Relaxed crystal structures

V4GaC3 (P63/mmc), relaxed in PBEsol:
{"group": "P6_3/mmc", "cell": {"a": 2.897, "c": 22.329}, "sites": [["V", "4e", 0, 0, 0.1557], ["V", "4f", "1/3", "2/3", 0.0549], ["Ga", "2c", "1/3", "2/3", 0.25], ["C", "2a", 0, 0, 0], ["C", "4f", "1/3", "2/3", 0.6086]]}

V5Ga2C3 (R-3m), relaxed in PBEsol:
{"group": "R-3m", "cell": {"a": 2.899, "c": 45.376}, "sites": [["V", "3a", 0, 0, 0], ["V", "6c", 0, 0, 0.1908], ["V", "6c", 0, 0, 0.2831], ["Ga", "6c", 0, 0, 0.0965], ["C", "3b", 0, 0, 0.5], ["C", "6c", 0, 0, 0.3602]]}
